Relaxed surfaces of PbLi2ZnO4 (I-4m2)

Miller indices refer to the conventional cell with roughly a = 4.3 Å, c = 9.2 Å. A slab's termination, or an adsorbate's site, needn't be the most stable one. Unless it was free, the lattice is the bulk crystal's, which may come from another functional.

A (001) slab (12 Li, 24 O, 6 Pb and 6 Zn atoms), relaxed in r2SCAN+rVV10:
48
Lattice="6.1738 0 0 0 6.1738 0 0 0 27.4231" pbc="T T F"
O 2.548 3.118 7.166
O 0.539 6.142 7.166
Li 1.543 1.543 7.261
Zn 1.543 4.63 7.258
Pb 6.128 0.02 9.236
Pb 3.133 3.067 9.236
O 1.543 1.543 9.416
O 4.63 1.543 9.376
O 1.543 4.63 9.361
O 4.63 4.63 9.461
Li 0.005 3.089 9.7
Li 3.082 6.172 9.7
O 6.161 0.012 11.385
O 3.1 3.075 11.385
Li 1.543 4.63 11.447
Zn 1.543 1.543 11.505
Li 4.63 1.543 11.475
Zn 4.63 4.63 11.527
O 0.013 3.093 11.618
O 3.074 6.167 11.618
O 1.543 1.543 13.588
O 4.63 4.63 13.599
Pb 3.081 0 13.712
Li 6.169 0 13.712
Pb 0.006 3.087 13.712
Li 3.091 3.087 13.712
O 4.63 1.543 13.824
O 1.543 4.63 13.835
O 3.074 0.006 15.805
O 0.013 3.08 15.805
Zn 4.63 1.543 15.896
Zn 1.543 4.63 15.918
Li 4.63 4.63 15.948
Li 1.543 1.543 15.976
O 3.1 3.099 16.038
O 6.161 6.162 16.038
Li 3.082 0.002 17.723
Li 0.005 3.085 17.723
O 4.63 1.543 17.962
O 1.543 4.63 18.007
O 4.63 4.63 18.047
O 1.543 1.543 18.062
Pb 3.133 3.107 18.187
Pb 6.128 6.154 18.187
Zn 1.543 1.543 20.165
Li 1.543 4.63 20.162
O 0.539 0.031 20.257
O 2.548 3.055 20.257
